Relaxed crystal structures

BaNi10P6 (Cmce), relaxed in r2SCAN:
{"group": "Cmce", "cell": {"a": 6.374, "b": 16.142, "c": 8.717}, "sites": [["Ba", "4a", 0, 0, 0], ["Ni", "8e", 0.25, 0.1617, 0.25], ["Ni", "8f", 0, 0.0458, 0.618], ["Ni", "8f", 0, 0.2095, 0.7931], ["Ni", "16g", 0.1988, 0.175, 0.5285], ["P", "8e", 0.25, 0.3897, 0.25], ["P", "8f", 0, 0.0895, 0.3729], ["P", "8f", 0, 0.2088, 0.074]]}

BaPdPtSb2 (I4/mmm), relaxed in r2SCAN:
{"group": "I4/mmm", "cell": {"a": 4.747, "c": 21.919}, "sites": [["Ba", "4e", 0, 0, 0.1215], ["Pd", "4c", 0, 0.5, 0], ["Pt", "4e", 0, 0, 0.3077], ["Sb", "4d", 0, 0.5, 0.25], ["Sb", "4e", 0, 0, 0.4315]]}

BaPdPtSb2 (P4/nmm), relaxed in r2SCAN:
{"group": "P4/nmm", "origin": 2, "cell": {"a": 4.786, "c": 10.658}, "sites": [["Ba", "2c", 0.25, 0.25, 0.2443], ["Pd", "2a", 0.75, 0.25, 0], ["Pt", "2c", 0.25, 0.25, 0.6186], ["Sb", "2b", 0.75, 0.25, 0.5], ["Sb", "2c", 0.25, 0.25, 0.8744]]}

Ba2PdSi3 (Fmmm), relaxed in r2SCAN:
{"group": "Fmmm", "cell": {"a": 8.462, "b": 9.975, "c": 14.617}, "sites": [["Ba", "8f", 0.25, 0.25, 0.25], ["Ba", "8h", 0, 0.2465, 0], ["Pd", "8i", 0, 0, 0.1669], ["Si", "8i", 0, 0, 0.3352], ["Si", "16n", 0.2466, 0, 0.4176]]}

BaAuSb (P63/mmc), relaxed in PBEsol:
{"group": "P6_3/mmc", "cell": {"a": 4.75, "c": 9.219}, "sites": [["Ba", "2a", 0, 0, 0], ["Au", "2c", "1/3", "2/3", 0.25], ["Sb", "2d", "1/3", "2/3", 0.75]]}

Ba3Pd4Tl4 (Immm), relaxed in r2SCAN:
{"group": "Immm", "cell": {"a": 4.595, "b": 8.24, "c": 15.488}, "sites": [["Ba", "2a", 0, 0, 0], ["Ba", "4j", 0.5, 0, 0.3767], ["Pd", "4h", 0, 0.183, 0.5], ["Pd", "4i", 0, 0, 0.2151], ["Tl", "8l", 0, 0.304, 0.3293]]}

Ba12Ir2Au5 (C2/m), relaxed in r2SCAN:
{"group": "C2/m", "cell": {"a": 18.43, "b": 8.702, "c": 10.436, "beta": 106.33}, "sites": [["Ba", "4i", 0.0062, 0, 0.8101], ["Ba", "4i", 0.4994, 0, 0.2103], ["Ba", "8j", 0.1508, 0.2474, 0.5688], ["Ba", "8j", 0.1679, 0.2637, 0.0916], ["Ir", "4g", 0, 0.2588, 0], ["Au", "2c", 0, 0, 0.5], ["Au", "4i", 0.3015, 0, 0.6399], ["Au", "4i", 0.3105, 0, 0.1658]]}

Ba12Ir2Au5 (Pm), relaxed in r2SCAN:
{"group": "Pm", "cell": {"a": 13.31, "b": 4.525, "c": 13.477, "beta": 119.58}, "sites": [["Au", "1a", 0, 0, 0], ["Au", "1a", 0.2746, 0, 0.421], ["Au", "1a", 0.5717, 0, 0.8439], ["Au", "1a", 0.1504, 0, 0.7273], ["Ba", "1a", 0.5241, 0, 0.3642], ["Ba", "1a", 0.6198, 0, 0.1441], ["Ba", "1a", 0.8481, 0, 0.4978], ["Ba", "1a", 0.2796, 0, 0.0195], ["Ba", "1a", 0.9887, 0, 0.252], ["Ba", "1a", 0.7386, 0, 0.7174], ["Ir", "1b", 0.7155, 0.5, 0.5697], ["Ir", "1b", 0.4348, 0.5, 0.1382], ["Au", "1b", 0.8495, 0.5, 0.2986], ["Ba", "1b", 0.4687, 0.5, 0.5972], ["Ba", "1b", 0.3966, 0.5, 0.864], ["Ba", "1b", 0.1403, 0.5, 0.5382], ["Ba", "1b", 0.7846, 0.5, 0.9811], ["Ba", "1b", 0.0066, 0.5, 0.8004], ["Ba", "1b", 0.2157, 0.5, 0.212]]}
